Relaxed crystal structures

Sr2Eu(PO4)2 (R-3m), relaxed in r2SCAN+rVV10:
{"group": "R-3m", "cell": {"a": 5.358, "c": 19.753}, "sites": [["Sr", "6c", 0, 0, 0.2064], ["Eu", "3a", 0, 0, 0], ["P", "6c", 0, 0, 0.4069], ["O", "6c", 0, 0, 0.3294], ["O", "18h", 0.1566, 0.8434, 0.5664]]}

SrLa2Si2O8 (R-3m), relaxed in r2SCAN+rVV10:
{"group": "R-3m", "cell": {"a": 5.42, "c": 19.484}, "sites": [["La", "6c", 0, 0, 0.2076], ["Sr", "3a", 0, 0, 0], ["Si", "6c", 0, 0, 0.4078], ["O", "6c", 0, 0, 0.3243], ["O", "18h", 0.1634, 0.8366, 0.5636]]}

SrAc2Si2O8 (R-3m), relaxed in r2SCAN+rVV10:
{"group": "R-3m", "cell": {"a": 5.498, "c": 20.061}, "sites": [["Ac", "6c", 0, 0, 0.2091], ["Sr", "3a", 0, 0, 0], ["Si", "6c", 0, 0, 0.4072], ["O", "6c", 0, 0, 0.3264], ["O", "18h", 0.1616, 0.8384, 0.5651]]}

SrTh2B2O8 (R-3m), relaxed in r2SCAN+rVV10:
{"group": "R-3m", "cell": {"a": 5.084, "c": 19.074}, "sites": [["Th", "6c", 0, 0, 0.2182], ["Sr", "3a", 0, 0, 0], ["B", "6c", 0, 0, 0.4117], ["O", "6c", 0, 0, 0.3318], ["O", "18h", 0.1584, 0.8416, 0.5635]]}

Sr2Mg2O(BO3)2 (R-3m), relaxed in r2SCAN+rVV10:
{"group": "R-3m", "cell": {"a": 5.182, "c": 25.961}, "sites": [["O", "3a", 0, 0, 0], ["Mg", "6c", 0, 0, 0.0693], ["Sr", "6c", 0, 0, 0.2001], ["B", "6c", 0, 0, 0.4456], ["O", "18h", 0.1535, 0.8465, 0.5525]]}

Sr2Mg(BO3)2 (R-3m), relaxed in r2SCAN+rVV10:
{"group": "R-3m", "cell": {"a": 5.175, "c": 15.815}, "sites": [["Mg", "3a", 0, 0, 0], ["Sr", "6c", 0, 0, 0.2209], ["B", "6c", 0, 0, 0.4145], ["O", "18h", 0.1536, 0.8464, 0.5858]]}

BaSr2V2O8 (R-3m), relaxed in r2SCAN+rVV10:
{"group": "R-3m", "cell": {"a": 5.615, "c": 20.453}, "sites": [["Sr", "6c", 0, 0, 0.2038], ["Ba", "3a", 0, 0, 0], ["V", "6c", 0, 0, 0.4092], ["O", "6c", 0, 0, 0.3256], ["O", "18h", 0.1646, 0.8354, 0.5617]]}

BaSr2V2O8 (R-3m), relaxed in HSE06:
{"group": "R-3m", "cell": {"a": 5.673, "c": 20.399}, "sites": [["Sr", "6c", 0, 0, 0.2035], ["Ba", "3a", 0, 0, 0], ["V", "6c", 0, 0, 0.4089], ["O", "6c", 0, 0, 0.326], ["O", "18h", 0.1627, 0.8373, 0.5626]]}

SrPo2O2(BO3)2 (R-3m), relaxed in r2SCAN+rVV10:
{"group": "R-3m", "cell": {"a": 4.96, "c": 22.027}, "sites": [["Po", "6c", 0, 0, 0.2253], ["Sr", "3a", 0, 0, 0], ["B", "6c", 0, 0, 0.4335], ["O", "6c", 0, 0, 0.3122], ["O", "18h", 0.1581, 0.8419, 0.5643]]}

Sr2ThSi2O8 (R-3m), relaxed in r2SCAN+rVV10:
{"group": "R-3m", "cell": {"a": 5.366, "c": 19.641}, "sites": [["Sr", "6c", 0, 0, 0.2015], ["Th", "3a", 0, 0, 0], ["Si", "6c", 0, 0, 0.4026], ["O", "6c", 0, 0, 0.3207], ["O", "18h", 0.166, 0.834, 0.5709]]}

Sr2Be2Al2O7 (R-3m), relaxed in r2SCAN+rVV10:
{"group": "R-3m", "cell": {"a": 5.319, "c": 23.482}, "sites": [["O", "3a", 0, 0, 0], ["Al", "6c", 0, 0, 0.072], ["Sr", "6c", 0, 0, 0.2049], ["Be", "6c", 0, 0, 0.4374], ["O", "18h", 0.1655, 0.8345, 0.5592]]}

SrPa2B2O8 (R-3m), relaxed in r2SCAN+rVV10:
{"group": "R-3m", "cell": {"a": 5.044, "c": 18.667}, "sites": [["Pa", "6c", 0, 0, 0.2138], ["Sr", "3a", 0, 0, 0], ["B", "6c", 0, 0, 0.4109], ["O", "6c", 0, 0, 0.328], ["O", "18h", 0.1583, 0.8417, 0.5637]]}

Sr2HfSi2O8 (R-3m), relaxed in r2SCAN+rVV10:
{"group": "R-3m", "cell": {"a": 5.33, "c": 18.963}, "sites": [["Sr", "6c", 0, 0, 0.1959], ["Hf", "3a", 0, 0, 0], ["Si", "6c", 0, 0, 0.3937], ["O", "6c", 0, 0, 0.3113], ["O", "18h", 0.1693, 0.8307, 0.5799]]}
